Relaxed structures: P63mc InN(11-20) on F-43m TiCoSb(110)

2 cells of InN(11-20) on 3 of TiCoSb(110), with [0001] along [001]; the film is strained by +2.0% and +1.0% in the plane and −1.1% along its normal. The learned potential PET-MAD placed the film on the substrate, for up to three pairs of terminations. DFT then relaxed up to 6 Å on each side of the interface, with the rest of the substrate held and the rest of the film rigid, and the same atoms of each slab alone.

The strained slab of P63mc InN(11-20) alone (52 In and 52 N atoms), relaxed in r2SCAN+rVV10:
104
Lattice="0 5.8395 0 -12.3875 0 0 0 0 34.56" pbc="T T F"
N -10.894 1.633 6.787
N -4.7 1.633 6.787
N -6.788 4.552 6.787
N -0.594 4.552 6.787
In -6.57 0.752 7.013
In -0.377 0.752 7.013
In -11.111 3.672 7.013
In -4.918 3.672 7.013
In -9.842 0.889 8.493
In -3.648 0.889 8.493
N -7.817 1.629 8.533
N -1.623 1.629 8.533
In -7.84 3.809 8.493
In -1.646 3.809 8.494
N -9.864 4.548 8.534
N -3.67 4.548 8.534
In -6.76 0.887 10.305
In -0.566 0.887 10.305
N -10.906 1.619 10.281
N -4.713 1.619 10.281
In -10.921 3.807 10.306
In -4.727 3.807 10.306
N -6.775 4.538 10.281
N -0.581 4.538 10.282
In -9.867 0.897 12.031
In -3.674 0.897 12.031
N -7.82 1.627 12.031
N -1.626 1.627 12.031
In -7.815 3.817 12.032
In -1.621 3.817 12.032
N -9.859 4.547 12.032
N -3.666 4.547 12.032
In -6.771 0.897 13.781
In -0.577 0.897 13.781
N -10.917 1.627 13.781
N -4.723 1.627 13.781
In -10.912 3.817 13.781
In -4.718 3.817 13.781
N -6.763 4.547 13.782
N -0.569 4.547 13.782
In -9.867 0.897 15.531
In -3.674 0.897 15.531
N -7.82 1.627 15.531
N -1.626 1.627 15.531
In -7.815 3.817 15.531
In -1.621 3.817 15.531
N -9.859 4.547 15.531
N -3.666 4.547 15.531
In -6.771 0.897 17.281
In -0.577 0.897 17.281
N -10.917 1.627 17.281
N -4.723 1.627 17.281
In -10.912 3.817 17.281
In -4.718 3.817 17.281
N -6.763 4.547 17.281
N -0.569 4.547 17.281
In -9.867 0.897 19.031
In -3.674 0.897 19.031
N -7.82 1.627 19.031
N -1.626 1.627 19.031
In -7.815 3.817 19.031
In -1.621 3.817 19.031
N -9.859 4.547 19.031
N -3.666 4.547 19.031
In -6.771 0.897 20.78
In -0.577 0.897 20.78
N -10.917 1.627 20.78
N -4.723 1.627 20.78
In -10.912 3.817 20.781
In -4.718 3.817 20.781
N -6.763 4.547 20.781
N -0.569 4.547 20.781
In -9.867 0.897 22.53
In -3.674 0.897 22.53
N -7.82 1.627 22.53
N -1.626 1.627 22.53
In -7.815 3.817 22.531
In -1.621 3.817 22.531
N -9.859 4.547 22.531
N -3.666 4.547 22.531
In -6.76 0.885 24.246
In -0.566 0.885 24.246
In -10.922 3.805 24.246
In -4.728 3.805 24.246
N -10.908 1.617 24.289
N -4.714 1.617 24.289
N -6.774 4.536 24.289
N -0.58 4.536 24.289
N -7.814 1.626 26.029
N -1.62 1.626 26.029
N -9.869 4.546 26.028
N -3.675 4.546 26.028
In -9.837 0.889 26.07
In -3.644 0.889 26.07
In -7.845 3.808 26.069
In -1.651 3.808 26.069
In -6.557 0.751 27.528
In -0.363 0.751 27.528
In -11.126 3.672 27.528
In -4.932 3.672 27.528
N -10.892 1.643 27.773
N -4.698 1.643 27.773
N -6.794 4.561 27.774
N -0.6 4.561 27.774
